Relaxed structures from a DFT study of the reaction OH* + EtSH → SEt* + H2O (surface group's replacement) on hydroxylated MgO(111), with 13.1 bridging OH per nm²

They can include metastable forms and reference structures, such as a clean host or a free molecule. Learned potentials proposed many of the starting structures, and made any amorphous part.

A slab (C2H30Mg36O48S), relaxed in r2SCAN+rVV10 with the first 36 atoms held:
117
Lattice="10.2758 0 0 -5.1379 8.8991 0 0 0 27.5" pbc="T T F"
H 0.854 1.482 6
H 5.992 1.482 6
H 3.423 2.966 6
H 8.561 2.966 6
H 0.854 4.449 6
H 5.992 4.449 6
H -1.714 5.932 6
H 3.423 5.932 6
H 0.854 7.415 6
H 5.992 7.415 6
H -1.715 8.898 6
H 3.424 8.898 6
O 0.855 1.48 6.954
O 5.993 1.48 6.954
O 3.424 2.963 6.954
O 8.562 2.963 6.954
O 0.855 4.446 6.954
O 5.993 4.446 6.954
O -1.714 5.929 6.954
O 3.424 5.929 6.954
O 0.855 7.412 6.954
O 5.993 7.412 6.954
O -1.714 8.896 6.954
O 3.424 8.896 6.954
Mg 2.567 1.48 8.017
Mg 7.705 1.48 8.017
Mg -0.002 2.963 8.017
Mg 5.136 2.963 8.017
Mg 2.567 4.446 8.017
Mg 7.705 4.446 8.017
Mg -0.002 5.93 8.017
Mg 5.136 5.93 8.017
Mg -2.57 7.413 8.017
Mg 2.567 7.413 8.017
Mg -0.002 8.896 8.017
Mg 5.136 8.896 8.017
O 4.28 1.48 9.234
O 9.417 1.48 9.235
O 1.711 2.964 9.235
O 6.849 2.963 9.234
O -0.858 4.446 9.235
O 4.279 4.446 9.235
O 1.712 5.931 9.238
O 6.85 5.929 9.232
O -0.857 7.413 9.235
O 4.277 7.413 9.236
O -3.427 8.896 9.233
O 1.712 8.895 9.238
Mg 0.855 1.481 10.445
Mg 5.993 1.479 10.449
Mg 3.422 2.963 10.446
Mg 8.561 2.964 10.447
Mg 5.994 4.446 10.443
Mg -1.713 5.928 10.445
Mg 5.993 7.413 10.443
Mg -1.714 8.898 10.445
Mg 3.423 8.896 10.45
Mg 0.855 4.448 10.451
Mg 3.422 5.93 10.45
Mg 0.856 7.412 10.454
O 5.141 5.93 11.648
O 5.135 0 11.659
O 2.567 1.482 11.659
O 7.704 1.48 11.661
O -0.001 2.962 11.659
O 5.137 2.963 11.658
O 2.566 4.447 11.662
O 7.706 4.445 11.659
O -0.002 5.927 11.662
O -2.57 7.413 11.654
O 2.565 7.412 11.683
O 5.138 8.895 11.653
Mg 6.849 0.001 12.895
Mg 4.28 1.481 12.879
Mg 9.42 1.48 12.866
Mg 1.711 2.961 12.884
Mg 6.849 2.965 12.882
Mg -0.858 4.445 12.88
Mg 4.283 4.444 12.859
Mg 1.713 5.925 12.906
Mg 6.849 5.93 12.871
Mg -0.863 7.412 12.861
Mg 4.287 7.413 12.878
Mg -3.427 8.894 12.874
O 0.853 1.474 13.941
O 5.99 1.483 13.946
O 3.425 2.966 13.941
O 8.562 2.959 13.941
O 0.851 4.44 13.945
O 5.989 4.452 13.941
O -1.711 5.931 13.939
O 3.44 5.924 13.942
O -4.277 7.411 13.936
O 0.844 7.414 13.946
O -1.71 8.892 13.939
O 3.431 8.898 13.949
H 3.348 0.028 14.888
H 8.691 0.13 14.886
H 0.843 1.463 14.895
H 6.002 1.493 14.899
H -1.703 2.977 14.895
H 3.448 2.964 14.894
H 0.849 4.443 14.898
H 5.99 4.474 14.895
H 3.681 5.826 14.86
H -1.783 5.936 14.89
H 5.961 7.401 14.89
H 0.603 7.452 14.867
H 2.411 7.39 15.742
H 2.372 5.027 16.511
C 2.517 7.161 16.806
H 0.839 5.814 16.905
C 1.912 5.806 17.122
S 4.318 7.237 17.073
H 2.046 7.96 17.382
H 2.042 5.542 18.173
H 4.309 6.98 18.392

A slab (C2H30Mg36O48S), relaxed in r2SCAN+rVV10 with the first 36 atoms held:
117
Lattice="10.2758 0 0 -5.1379 8.8991 0 0 0 27.5" pbc="T T F"
H 0.854 1.482 6
H 5.992 1.482 6
H 3.423 2.966 6
H 8.561 2.966 6
H 0.854 4.449 6
H 5.992 4.449 6
H -1.714 5.932 6
H 3.423 5.932 6
H 0.854 7.415 6
H 5.992 7.415 6
H -1.715 8.898 6
H 3.424 8.898 6
O 0.855 1.48 6.954
O 5.993 1.48 6.954
O 3.424 2.963 6.954
O 8.562 2.963 6.954
O 0.855 4.446 6.954
O 5.993 4.446 6.954
O -1.714 5.929 6.954
O 3.424 5.929 6.954
O 0.855 7.412 6.954
O 5.993 7.412 6.954
O -1.714 8.896 6.954
O 3.424 8.896 6.954
Mg 2.567 1.48 8.017
Mg 7.705 1.48 8.017
Mg -0.002 2.963 8.017
Mg 5.136 2.963 8.017
Mg 2.567 4.446 8.017
Mg 7.705 4.446 8.017
Mg -0.002 5.93 8.017
Mg 5.136 5.93 8.017
Mg -2.57 7.413 8.017
Mg 2.567 7.413 8.017
Mg -0.002 8.896 8.017
Mg 5.136 8.896 8.017
O 4.28 1.481 9.235
O 9.418 1.48 9.232
O 1.711 2.964 9.235
O 6.848 2.964 9.235
O -0.857 4.447 9.234
O 4.281 4.447 9.238
O 1.711 5.929 9.235
O 6.848 5.929 9.236
O -0.858 7.413 9.234
O 4.281 7.41 9.236
O -3.427 8.896 9.233
O 1.71 8.897 9.232
Mg 0.855 1.481 10.445
Mg 5.991 1.479 10.444
Mg -1.712 2.965 10.445
Mg 0.855 4.447 10.449
Mg -1.714 5.93 10.448
Mg 0.854 7.413 10.445
Mg 5.994 7.412 10.447
Mg -1.715 8.896 10.446
Mg 3.423 8.897 10.443
Mg 3.424 2.965 10.453
Mg 5.991 4.447 10.452
Mg 3.424 5.927 10.452
O 2.564 7.417 11.649
O 2.565 1.478 11.655
O 7.705 1.48 11.654
O -0.002 2.964 11.66
O 5.136 2.963 11.665
O -2.566 4.446 11.657
O 2.569 4.448 11.666
O -0.003 5.931 11.659
O 5.141 5.923 11.676
O -2.571 7.413 11.658
O -0.003 8.896 11.657
O 5.134 8.898 11.652
Mg 1.709 0 12.87
Mg 4.278 1.476 12.878
Mg 9.414 1.481 12.877
Mg 1.707 2.963 12.879
Mg 6.847 2.96 12.856
Mg -0.859 4.448 12.882
Mg 4.279 4.446 12.913
Mg -3.422 5.934 12.886
Mg 1.708 5.932 12.876
Mg -0.859 7.413 12.88
Mg 4.277 7.418 12.865
Mg 1.71 8.896 12.873
O 0.848 1.478 13.94
O 5.992 1.487 13.938
O 3.415 2.954 13.935
O 8.546 2.968 13.942
O 0.851 4.446 13.941
O -1.714 5.93 13.945
O 3.411 5.942 13.936
O 0.854 7.418 13.94
O 5.987 7.42 13.938
O -1.719 8.896 13.94
O 3.42 8.896 13.94
O 6.003 4.451 13.969
H 6.314 4.246 14.848
H 6.041 1.391 14.885
H 0.855 1.482 14.894
H -1.671 2.913 14.893
H 3.408 2.891 14.886
H 0.838 4.47 14.895
H -1.733 5.95 14.899
H 3.398 6.134 14.872
H 0.857 7.4 14.894
H -4.284 7.552 14.883
H -1.707 8.888 14.894
H 3.449 8.853 14.893
H 5.242 5.643 15.662
H 5.069 2.935 16.229
H 3.088 4.48 16.347
S 4.941 5.869 16.964
C 4.546 3.102 17.173
C 3.824 4.438 17.154
H 3.833 2.283 17.315
H 5.276 3.064 17.982
H 3.298 4.613 18.094

A slab (C2H30Mg36O48S), relaxed in r2SCAN+rVV10 with the first 36 atoms held:
117
Lattice="10.2758 0 0 -5.1379 8.8991 0 0 0 27.5" pbc="T T F"
H 0.854 1.482 6
H 5.992 1.482 6
H 3.423 2.966 6
H 8.561 2.966 6
H 0.854 4.449 6
H 5.992 4.449 6
H -1.714 5.932 6
H 3.423 5.932 6
H 0.854 7.415 6
H 5.992 7.415 6
H -1.715 8.898 6
H 3.424 8.898 6
O 0.855 1.48 6.954
O 5.993 1.48 6.954
O 3.424 2.963 6.954
O 8.562 2.963 6.954
O 0.855 4.446 6.954
O 5.993 4.446 6.954
O -1.714 5.929 6.954
O 3.424 5.929 6.954
O 0.855 7.412 6.954
O 5.993 7.412 6.954
O -1.714 8.896 6.954
O 3.424 8.896 6.954
Mg 2.567 1.48 8.017
Mg 7.705 1.48 8.017
Mg -0.002 2.963 8.017
Mg 5.136 2.963 8.017
Mg 2.567 4.446 8.017
Mg 7.705 4.446 8.017
Mg -0.002 5.93 8.017
Mg 5.136 5.93 8.017
Mg -2.57 7.413 8.017
Mg 2.567 7.413 8.017
Mg -0.002 8.896 8.017
Mg 5.136 8.896 8.017
O 4.28 1.48 9.233
O 9.418 1.48 9.234
O 1.711 2.963 9.233
O 6.849 2.964 9.236
O -0.858 4.447 9.235
O 4.281 4.448 9.237
O 1.711 5.93 9.234
O 6.848 5.929 9.237
O -0.857 7.413 9.235
O 4.281 7.411 9.237
O -3.427 8.896 9.235
O 1.711 8.896 9.234
Mg 0.854 1.481 10.446
Mg 5.99 1.478 10.444
Mg -1.711 2.964 10.445
Mg 3.422 2.963 10.446
Mg 0.854 4.447 10.447
Mg 5.992 4.448 10.449
Mg -1.714 5.931 10.45
Mg 3.423 5.931 10.45
Mg 0.855 7.413 10.446
Mg -1.714 8.896 10.446
Mg 3.425 8.895 10.447
Mg 5.994 7.412 10.452
O 2.567 1.482 11.658
O 7.705 1.48 11.655
O -0.002 2.965 11.659
O 5.134 2.958 11.657
O -2.569 4.448 11.665
O 2.565 4.446 11.653
O -0.002 5.93 11.659
O 5.142 5.927 11.679
O -2.569 7.413 11.657
O 2.568 7.415 11.657
O -0.002 8.897 11.66
O 5.134 8.897 11.657
Mg 6.852 2.964 12.849
Mg 1.71 0 12.865
Mg 6.848 0.001 12.876
Mg 4.277 1.481 12.884
Mg 9.417 1.481 12.877
Mg 1.709 2.965 12.878
Mg -0.855 4.45 12.888
Mg 4.269 4.446 12.876
Mg -3.422 5.929 12.899
Mg 1.708 5.934 12.872
Mg -0.858 7.416 12.878
Mg 4.277 7.417 12.892
O 8.555 0.008 13.944
O 0.853 1.48 13.938
O 5.992 1.503 13.946
O 3.422 2.966 13.944
O 8.55 2.968 13.937
O 0.857 4.449 13.942
O -1.711 5.935 13.946
O 3.411 5.932 13.935
O -4.28 7.423 13.943
O 0.853 7.423 13.94
O -1.72 8.897 13.94
O 5.977 4.444 13.961
H 6.016 4.018 14.813
H 3.423 0.012 14.893
H 6.03 1.372 14.89
H 0.873 1.465 14.891
H -1.67 2.892 14.886
H 3.385 3.006 14.896
H 0.855 4.456 14.896
H 3.36 5.874 14.887
H -1.713 6.003 14.897
H 0.881 7.377 14.893
H -4.169 7.529 14.886
H 3.45 8.85 14.896
H 5.362 5.762 15.581
H 7.66 4.467 16.152
H 5.433 3.556 16.948
S 5.135 5.941 16.907
C 7.431 4.362 17.215
C 5.93 4.392 17.449
H 7.854 3.415 17.566
H -2.355 5.176 17.75
H 5.696 4.308 18.511

A slab (C2H30Mg36O48S), relaxed in r2SCAN+rVV10 with the first 36 atoms held:
117
Lattice="10.2758 0 0 -5.1379 8.8991 0 0 0 27.5" pbc="T T F"
H 0.854 1.482 6
H 5.992 1.482 6
H 3.423 2.966 6
H 8.561 2.966 6
H 0.854 4.449 6
H 5.992 4.449 6
H -1.714 5.932 6
H 3.423 5.932 6
H 0.854 7.415 6
H 5.992 7.415 6
H -1.714 8.898 6
H 3.424 8.898 6
O 0.855 1.48 6.954
O 5.993 1.48 6.954
O 3.424 2.963 6.954
O 8.562 2.963 6.954
O 0.855 4.446 6.954
O 5.993 4.446 6.954
O -1.714 5.929 6.954
O 3.424 5.929 6.954
O 0.855 7.412 6.954
O 5.993 7.412 6.954
O -1.714 8.896 6.954
O 3.424 8.896 6.954
Mg 2.567 1.48 8.016
Mg 7.705 1.48 8.016
Mg -0.002 2.963 8.016
Mg 5.136 2.963 8.016
Mg 2.567 4.446 8.016
Mg 7.705 4.446 8.016
Mg -0.002 5.93 8.016
Mg 5.136 5.93 8.016
Mg -2.57 7.413 8.016
Mg 2.567 7.413 8.016
Mg -0.002 8.896 8.016
Mg 5.136 8.896 8.016
O 4.279 1.479 9.232
O 9.417 1.48 9.234
O 1.711 2.963 9.232
O 6.849 2.964 9.234
O -0.859 4.446 9.235
O 4.281 4.449 9.236
O 1.711 5.93 9.233
O 6.848 5.93 9.238
O -0.859 7.413 9.235
O 4.281 7.412 9.237
O -3.427 8.895 9.236
O 1.711 8.896 9.233
Mg 0.853 1.481 10.445
Mg 5.992 1.479 10.445
Mg 3.424 2.962 10.443
Mg 8.561 2.963 10.447
Mg 0.854 4.446 10.444
Mg 3.424 5.931 10.447
Mg 0.854 7.413 10.445
Mg -1.713 8.895 10.445
Mg 3.424 8.896 10.447
Mg 5.995 4.448 10.451
Mg -1.716 5.929 10.452
Mg 5.993 7.412 10.453
O 10.272 0.001 11.658
O 2.567 1.481 11.656
O 7.705 1.478 11.658
O -0.003 2.963 11.658
O 5.134 2.959 11.65
O 2.566 4.444 11.653
O 7.704 4.448 11.665
O 0.001 5.93 11.656
O 5.138 5.935 11.677
O -2.571 7.412 11.668
O 2.568 7.413 11.658
O -0.001 8.895 11.658
Mg 4.28 1.48 12.874
Mg 9.417 1.478 12.879
Mg 1.712 2.961 12.875
Mg 6.849 2.959 12.871
Mg -0.856 4.442 12.876
Mg 4.278 4.442 12.868
Mg 1.709 5.928 12.868
Mg 6.85 5.928 12.915
Mg -0.855 7.413 12.879
Mg 4.275 7.415 12.884
Mg -3.424 8.897 12.863
Mg 1.711 8.895 12.879
O 0.855 1.469 13.941
O 5.99 1.478 13.941
O 3.425 2.96 13.941
O 8.563 2.961 13.94
O 0.859 4.443 13.941
O 5.989 4.428 13.937
O -1.701 5.925 13.935
O 3.421 5.923 13.94
O 0.858 7.408 13.942
O -1.718 8.892 13.939
O 3.423 8.896 13.945
O 5.984 7.42 13.965
H 3.468 0.093 14.886
H 6.004 1.493 14.895
H 0.864 1.563 14.89
H 8.546 2.931 14.893
H 3.455 3.017 14.893
H 5.859 4.3 14.874
H 0.843 4.448 14.894
H -1.631 5.937 14.885
H 3.281 5.876 14.883
H 0.857 7.431 14.895
H -4.299 7.753 14.86
H 3.416 8.873 14.899
H 5.315 6.09 15.672
H -2.542 7.318 16.162
H 7.427 4.843 16.438
S 5.269 5.744 16.981
C -2.436 6.852 17.144
C 7.07 5.543 17.198
H -1.37 6.678 17.323
H -2.801 7.55 17.898
H 7.181 5.061 18.17

A slab (C2H28Mg36O47S), relaxed in r2SCAN+rVV10 with the first 36 atoms held:
114
Lattice="10.2758 0 0 -5.1379 8.8991 0 0 0 27.5" pbc="T T F"
H 0.854 1.482 6
H 5.992 1.482 6
H 3.423 2.966 6
H 8.561 2.966 6
H 0.854 4.449 6
H 5.992 4.449 6
H -1.714 5.932 6
H 3.423 5.932 6
H 0.854 7.415 6
H 5.992 7.415 6
H -1.715 8.898 6
H 3.424 8.898 6
O 0.855 1.48 6.954
O 5.993 1.48 6.954
O 3.424 2.963 6.954
O 8.562 2.963 6.954
O 0.855 4.446 6.954
O 5.993 4.446 6.954
O -1.714 5.929 6.954
O 3.424 5.929 6.954
O 0.855 7.412 6.954
O 5.993 7.412 6.954
O -1.714 8.896 6.954
O 3.424 8.896 6.954
Mg 2.567 1.48 8.017
Mg 7.705 1.48 8.017
Mg -0.002 2.963 8.017
Mg 5.136 2.963 8.017
Mg 2.567 4.446 8.017
Mg 7.705 4.446 8.017
Mg -0.002 5.93 8.017
Mg 5.136 5.93 8.017
Mg -2.57 7.413 8.017
Mg 2.567 7.413 8.017
Mg -0.002 8.896 8.017
Mg 5.136 8.896 8.017
O -0.857 1.482 9.23
O 4.282 1.48 9.232
O 1.714 2.97 9.241
O 6.849 2.962 9.233
O -0.86 4.447 9.232
O 4.278 4.446 9.24
O 1.712 5.928 9.239
O 6.842 5.929 9.238
O -0.86 7.412 9.231
O 4.28 7.411 9.237
O -3.425 8.897 9.228
O 1.715 8.89 9.238
Mg 8.563 0.006 10.439
Mg 0.858 1.485 10.45
Mg 0.846 4.445 10.448
Mg 5.996 4.44 10.448
Mg 3.422 5.926 10.447
Mg -4.273 7.42 10.437
Mg 0.847 7.413 10.445
Mg -1.715 8.896 10.45
Mg 5.995 1.478 10.45
Mg 3.426 2.957 10.45
Mg 8.561 2.964 10.452
Mg -1.717 5.929 10.45
O 0.005 0.009 11.632
O -0.012 5.93 11.642
O 0.002 8.89 11.65
O 2.568 1.482 11.652
O 7.709 1.474 11.655
O 0.001 2.969 11.658
O 5.141 2.962 11.651
O 7.699 4.446 11.656
O 2.581 4.472 11.698
O 5.106 5.926 11.682
O -2.579 7.413 11.654
O 2.588 7.383 11.682
Mg 4.33 7.467 12.802
Mg 1.716 0.001 12.899
Mg 4.283 1.472 12.879
Mg 9.414 1.482 12.892
Mg 1.703 2.959 12.896
Mg 6.85 2.963 12.896
Mg -0.869 4.443 12.893
Mg 4.299 4.415 12.867
Mg -3.422 5.936 12.885
Mg 1.652 5.931 12.854
Mg -0.863 7.417 12.894
Mg 1.707 8.897 12.885
O 3.424 0.007 13.933
O 0.848 1.48 13.935
O 5.99 1.485 13.931
O 3.424 2.968 13.904
O 8.556 2.958 13.937
O 0.847 4.449 13.923
O 5.981 4.458 13.924
O -1.716 5.928 13.933
O 0.843 7.423 13.917
O 5.994 7.415 13.916
O 3.429 8.865 13.909
H 1.136 7.262 14.817
H 5.667 7.269 14.806
H 3.451 8.676 14.848
H 0.831 1.434 14.888
H 6.009 1.416 14.883
H -1.701 2.948 14.891
H 3.446 2.916 14.855
H 0.944 4.608 14.86
H 5.957 4.551 14.873
H -1.711 5.967 14.886
H -1.703 8.836 14.884
S 3.353 6.145 15.135
H 4.377 4.176 16.138
H 2.619 4.117 16.239
C 3.486 4.78 16.34
C 3.548 5.317 17.762
H 4.419 5.961 17.892
H 2.662 5.913 17.987
H 3.61 4.498 18.485

A slab (C2H28Mg36O47S), relaxed in r2SCAN+rVV10 with the first 36 atoms held:
114
Lattice="10.2758 0 0 -5.1379 8.8991 0 0 0 27.5" pbc="T T F"
H 0.854 1.482 6
H 5.992 1.482 6
H 3.423 2.966 6
H 8.561 2.966 6
H 0.854 4.449 6
H 5.992 4.449 6
H -1.714 5.932 6
H 3.423 5.932 6
H 0.854 7.415 6
H 5.992 7.415 6
H -1.715 8.898 6
H 3.424 8.898 6
O 0.855 1.48 6.954
O 5.993 1.48 6.954
O 3.424 2.963 6.954
O 8.562 2.963 6.954
O 0.855 4.446 6.954
O 5.993 4.446 6.954
O -1.714 5.929 6.954
O 3.424 5.929 6.954
O 0.855 7.412 6.954
O 5.993 7.412 6.954
O -1.714 8.896 6.954
O 3.424 8.896 6.954
Mg 2.567 1.48 8.017
Mg 7.705 1.48 8.017
Mg -0.002 2.963 8.017
Mg 5.136 2.963 8.017
Mg 2.567 4.446 8.017
Mg 7.705 4.446 8.017
Mg -0.002 5.93 8.017
Mg 5.136 5.93 8.017
Mg -2.57 7.413 8.017
Mg 2.567 7.413 8.017
Mg -0.002 8.896 8.017
Mg 5.136 8.896 8.017
O 4.282 1.48 9.233
O 9.419 1.482 9.23
O 1.715 2.97 9.24
O 6.848 2.962 9.233
O -0.86 4.446 9.23
O 4.279 4.447 9.24
O 1.713 5.928 9.238
O 6.842 5.93 9.24
O -0.86 7.413 9.23
O 4.281 7.411 9.238
O -3.426 8.898 9.229
O 1.715 8.89 9.238
Mg 8.564 0.005 10.441
Mg 5.994 1.479 10.45
Mg 0.845 4.444 10.444
Mg -1.718 5.93 10.45
Mg 3.425 5.926 10.447
Mg -4.274 7.42 10.441
Mg 0.846 7.414 10.443
Mg 0.858 1.484 10.45
Mg 3.427 2.958 10.451
Mg 8.562 2.964 10.451
Mg 5.996 4.441 10.451
Mg -1.715 8.896 10.451
O 0.005 0.008 11.635
O -0.013 5.93 11.636
O 2.568 1.483 11.653
O 7.709 1.474 11.653
O 0.001 2.97 11.656
O 5.14 2.961 11.656
O 7.701 4.448 11.655
O 2.585 4.47 11.694
O 5.106 5.926 11.689
O -2.579 7.414 11.656
O 2.587 7.381 11.683
O 0.002 8.891 11.651
Mg 1.646 5.923 12.833
Mg 4.326 7.467 12.818
Mg 1.717 0.003 12.9
Mg 4.282 1.474 12.883
Mg 9.414 1.484 12.892
Mg 1.7 2.961 12.891
Mg 6.851 2.961 12.891
Mg -0.869 4.444 12.894
Mg 4.299 4.415 12.874
Mg -3.419 5.938 12.889
Mg -0.862 7.417 12.893
Mg 1.709 8.898 12.882
O 3.427 0.007 13.935
O 0.85 1.481 13.936
O 5.989 1.485 13.93
O 3.418 2.972 13.913
O 8.553 2.961 13.937
O 0.841 4.446 13.916
O 5.986 4.46 13.921
O -1.714 5.931 13.936
O -4.278 7.419 13.919
O 0.854 7.413 13.911
O 3.426 8.879 13.91
H 1.04 4.661 14.826
H 1.095 7.263 14.827
H 5.679 7.29 14.814
H 3.449 8.647 14.839
H 0.814 1.446 14.889
H 6.033 1.404 14.88
H -1.678 2.947 14.889
H 3.392 2.901 14.863
H 6.038 4.518 14.871
H -1.663 5.953 14.889
H -1.712 8.844 14.887
S 3.32 6.141 15.148
H 4.453 4.13 15.933
H 2.036 3.605 16.32
C 3.798 4.881 16.384
C 2.604 4.201 17.041
H 4.386 5.395 17.149
H 1.924 4.946 17.46
H 2.924 3.537 17.85

A slab (C2H28Mg36O47S), relaxed in r2SCAN+rVV10 with the first 36 atoms held:
114
Lattice="10.2758 0 0 -5.1379 8.8991 0 0 0 27.5" pbc="T T F"
H 0.854 1.482 6
H 5.992 1.482 6
H 3.423 2.966 6
H 8.561 2.966 6
H 0.854 4.449 6
H 5.992 4.449 6
H -1.714 5.932 6
H 3.423 5.932 6
H 0.854 7.415 6
H 5.992 7.415 6
H -1.715 8.898 6
H 3.424 8.898 6
O 0.855 1.48 6.954
O 5.993 1.48 6.954
O 3.424 2.963 6.954
O 8.562 2.963 6.954
O 0.855 4.446 6.954
O 5.993 4.446 6.954
O -1.714 5.929 6.954
O 3.424 5.929 6.954
O 0.855 7.412 6.954
O 5.993 7.412 6.954
O -1.714 8.896 6.954
O 3.424 8.896 6.954
Mg 2.567 1.48 8.017
Mg 7.705 1.48 8.017
Mg -0.002 2.963 8.017
Mg 5.136 2.963 8.017
Mg 2.567 4.446 8.017
Mg 7.705 4.446 8.017
Mg -0.002 5.93 8.017
Mg 5.136 5.93 8.017
Mg -2.57 7.413 8.017
Mg 2.567 7.413 8.017
Mg -0.002 8.896 8.017
Mg 5.136 8.896 8.017
O 4.281 1.477 9.228
O 9.419 1.482 9.233
O 1.714 2.969 9.237
O 6.851 2.961 9.23
O -0.859 4.447 9.232
O 4.279 4.447 9.236
O 1.712 5.932 9.24
O 6.842 5.93 9.238
O -0.859 7.412 9.233
O 4.278 7.413 9.24
O -3.427 8.898 9.231
O 1.716 8.889 9.242
Mg 0.857 1.482 10.45
Mg 3.425 2.95 10.434
Mg 0.847 4.448 10.448
Mg 6.003 4.44 10.435
Mg 3.421 5.935 10.446
Mg -4.28 7.42 10.446
Mg 8.565 0.005 10.451
Mg 5.996 1.474 10.451
Mg 8.562 2.964 10.452
Mg -1.716 5.928 10.451
Mg 0.848 7.414 10.453
Mg -1.715 8.897 10.451
O 0.005 0.004 11.645
O 5.144 2.949 11.629
O 2.572 1.488 11.654
O 7.708 1.476 11.659
O 0.002 2.97 11.654
O 7.697 4.447 11.656
O 2.584 4.476 11.677
O -0.007 5.926 11.65
O 5.101 5.928 11.679
O -2.579 7.413 11.652
O 2.582 7.389 11.707
O 0 8.894 11.656
Mg 4.312 4.376 12.782
Mg 6.848 0.005 12.906
Mg -0.854 1.494 12.884
Mg 4.278 1.476 12.9
Mg 1.712 2.958 12.88
Mg 6.852 2.966 12.896
Mg -0.858 4.446 12.903
Mg -3.425 5.931 12.884
Mg 1.668 5.925 12.87
Mg -0.87 7.416 12.879
Mg 4.312 7.457 12.86
Mg -3.424 8.897 12.9
O 8.576 0 13.919
O 0.854 1.483 13.931
O 5.992 1.486 13.937
O 3.429 2.982 13.91
O 8.557 2.966 13.937
O 0.862 4.44 13.924
O 5.957 4.457 13.909
O -1.712 5.93 13.934
O -4.27 7.414 13.926
O 0.851 7.405 13.911
O -1.708 8.895 13.935
H 3.443 3.285 14.82
H 1.122 4.494 14.842
H 5.761 4.564 14.841
H 5.705 7.194 14.811
H 3.356 0.008 14.887
H 0.887 1.502 14.885
H 5.958 1.549 14.889
H -1.698 2.996 14.89
H -1.778 5.937 14.886
H 0.762 7.375 14.859
H 3.556 8.857 14.864
S 3.562 5.843 15.166
H 2.315 7.772 15.947
H 0.687 5.889 16.295
C 2.648 6.835 16.4
C 1.467 6.108 17.031
H 3.364 7.096 17.183
H 1.791 5.158 17.461
H 1.016 6.707 17.829

A slab (C2H28Mg36O47S), relaxed in r2SCAN+rVV10 with the first 36 atoms held:
114
Lattice="10.2758 0 0 -5.1379 8.8991 0 0 0 27.5" pbc="T T F"
H 0.854 1.482 6
H 5.992 1.482 6
H 3.423 2.966 6
H 8.561 2.966 6
H 0.854 4.449 6
H 5.992 4.449 6
H -1.714 5.932 6
H 3.423 5.932 6
H 0.854 7.415 6
H 5.992 7.415 6
H -1.714 8.898 6
H 3.424 8.898 6
O 0.855 1.48 6.954
O 5.993 1.48 6.954
O 3.424 2.963 6.954
O 8.562 2.963 6.954
O 0.855 4.446 6.954
O 5.993 4.446 6.954
O -1.714 5.929 6.954
O 3.424 5.929 6.954
O 0.855 7.412 6.954
O 5.993 7.412 6.954
O -1.714 8.896 6.954
O 3.424 8.896 6.954
Mg 2.567 1.48 8.016
Mg 7.705 1.48 8.016
Mg -0.002 2.963 8.016
Mg 5.136 2.963 8.016
Mg 2.567 4.446 8.016
Mg 7.705 4.446 8.016
Mg -0.002 5.93 8.016
Mg 5.136 5.93 8.016
Mg -2.57 7.413 8.016
Mg 2.567 7.413 8.016
Mg -0.002 8.896 8.016
Mg 5.136 8.896 8.016
O 4.28 1.478 9.231
O 9.418 1.482 9.228
O 1.715 2.97 9.24
O 6.849 2.961 9.231
O -0.859 4.448 9.232
O 4.278 4.447 9.239
O 1.712 5.929 9.239
O 6.842 5.93 9.238
O -0.859 7.412 9.232
O 4.278 7.412 9.237
O -3.425 8.898 9.23
O 1.714 8.89 9.238
Mg 8.563 0.009 10.437
Mg 0.857 1.485 10.45
Mg 3.427 2.955 10.447
Mg 0.848 4.445 10.45
Mg 5.996 4.44 10.445
Mg -1.717 5.93 10.449
Mg 3.421 5.926 10.446
Mg -4.276 7.419 10.438
Mg 0.847 7.413 10.447
Mg 5.994 1.478 10.451
Mg 8.562 2.962 10.45
Mg -1.714 8.896 10.452
O 0.005 0.009 11.632
O 5.141 2.954 11.642
O 2.571 1.485 11.659
O 7.71 1.472 11.654
O 0 2.965 11.652
O 7.698 4.446 11.65
O 2.582 4.472 11.697
O -0.006 5.933 11.65
O 5.1 5.933 11.682
O -2.578 7.412 11.654
O 2.579 7.384 11.683
O 0.001 8.891 11.656
Mg 4.31 4.394 12.849
Mg 4.302 7.483 12.802
Mg 6.852 0.005 12.886
Mg -0.857 1.486 12.9
Mg 4.282 1.469 12.895
Mg 1.712 2.954 12.896
Mg 6.854 2.961 12.894
Mg -0.866 4.444 12.879
Mg 1.672 5.93 12.865
Mg 6.851 5.927 12.884
Mg -0.859 7.414 12.894
Mg -3.423 8.894 12.891
O 0.857 1.474 13.935
O 5.992 1.478 13.933
O -1.706 2.968 13.933
O 3.429 2.958 13.924
O 6.006 4.442 13.917
O 0.86 4.45 13.905
O -1.709 5.93 13.931
O 0.871 7.409 13.923
O 5.964 7.402 13.909
O -1.715 8.888 13.938
O 3.425 8.898 13.916
H 5.72 4.611 14.817
H 5.786 7.327 14.847
H 3.461 8.536 14.805
H 3.398 0.005 14.891
H 0.827 1.436 14.888
H 6.021 1.505 14.886
H 8.507 2.943 14.885
H 3.517 3.144 14.857
H 0.808 4.444 14.856
H -1.782 5.912 14.882
H 0.945 7.441 14.873
S 3.649 5.972 15.141
H 1.418 5.912 16.116
H 2.238 4.363 16.275
C 2.382 5.447 16.346
C 2.797 5.811 17.763
H 2.924 6.89 17.86
H 3.749 5.344 18.016
H 2.045 5.483 18.486
